Relaxed structures: Mg2PCl

One point defect at a time was put into Mg2PCl: Mg vacancy (4-fold site); P vacancy; Cl vacancy. The perfect cell has 36 atoms. Its lattice was held, and the atoms relaxed.

A neutral Mg vacancy (4-fold site) in Mg2PCl (P3m1), 36-atom cell, spin-polarized, relaxed in PBE (VASP):
{"group": "R3m", "cell": {"a": 11.854, "c": 19.541}, "sites": [["Cl", "3a", 0, 0, 0.2208], ["Cl", "3a", 0, 0, 0.5471], ["Cl", "3a", 0, 0, 0.8891], ["Cl", "18c", 0.0001, 0.3317, 0.5544], ["Mg", "3a", 0, 0, 0.0148], ["Mg", "3a", 0, 0, 0.346], ["Mg", "9b", 0.2107, 0.1054, 0.472], ["Mg", "9b", 0.2186, 0.1093, 0.7998], ["Mg", "9b", 0.2216, 0.4431, 0.8059], ["Mg", "18c", 0.0009, 0.3308, 0.6789], ["P", "9b", 0.1092, 0.5546, 0.7372], ["P", "9b", 0.1093, 0.5547, 0.4037], ["P", "9b", 0.1096, 0.5548, 0.0667]]}

A neutral P vacancy in Mg2PCl (P3m1), 36-atom cell, spin-polarized, relaxed in PBE (VASP):
{"group": "R3m", "cell": {"a": 11.854, "c": 19.541}, "sites": [["Cl", "9b", 0.2154, 0.1077, 0.9993], ["Cl", "9b", 0.2199, 0.4397, 0.3285], ["Cl", "9b", 0.2212, 0.4423, 0], ["Mg", "9b", 0.0962, 0.5481, 0.5881], ["Mg", "9b", 0.1055, 0.5527, 0.9115], ["Mg", "9b", 0.1106, 0.2212, 0.5774], ["Mg", "9b", 0.1866, 0.0933, 0.7919], ["Mg", "9b", 0.2213, 0.4427, 0.1251], ["Mg", "9b", 0.2221, 0.111, 0.1254], ["P", "3a", 0, 0, 0.1831], ["P", "3a", 0, 0, 0.511], ["P", "18c", 0.0079, 0.3398, 0.5118]]}

A neutral Cl vacancy in Mg2PCl (P3m1), 36-atom cell, spin-polarized, relaxed in PBE (VASP):
{"group": "R3m", "cell": {"a": 11.854, "c": 19.541}, "sites": [["Cl", "3a", 0, 0, 0.2198], ["Cl", "3a", 0, 0, 0.557], ["Cl", "18c", 0.0059, 0.3376, 0.2219], ["Mg", "3a", 0, 0, 0.0023], ["Mg", "3a", 0, 0, 0.3463], ["Mg", "3a", 0, 0, 0.6835], ["Mg", "9b", 0.2162, 0.1081, 0.1325], ["Mg", "9b", 0.2186, 0.4372, 0.4706], ["Mg", "9b", 0.2216, 0.4432, 0.1349], ["Mg", "18c", 0.0006, 0.331, 0.6808], ["P", "9b", 0.1105, 0.221, 0.7413], ["P", "9b", 0.1106, 0.2212, 0.4018], ["P", "9b", 0.1106, 0.2212, 0.0659]]}
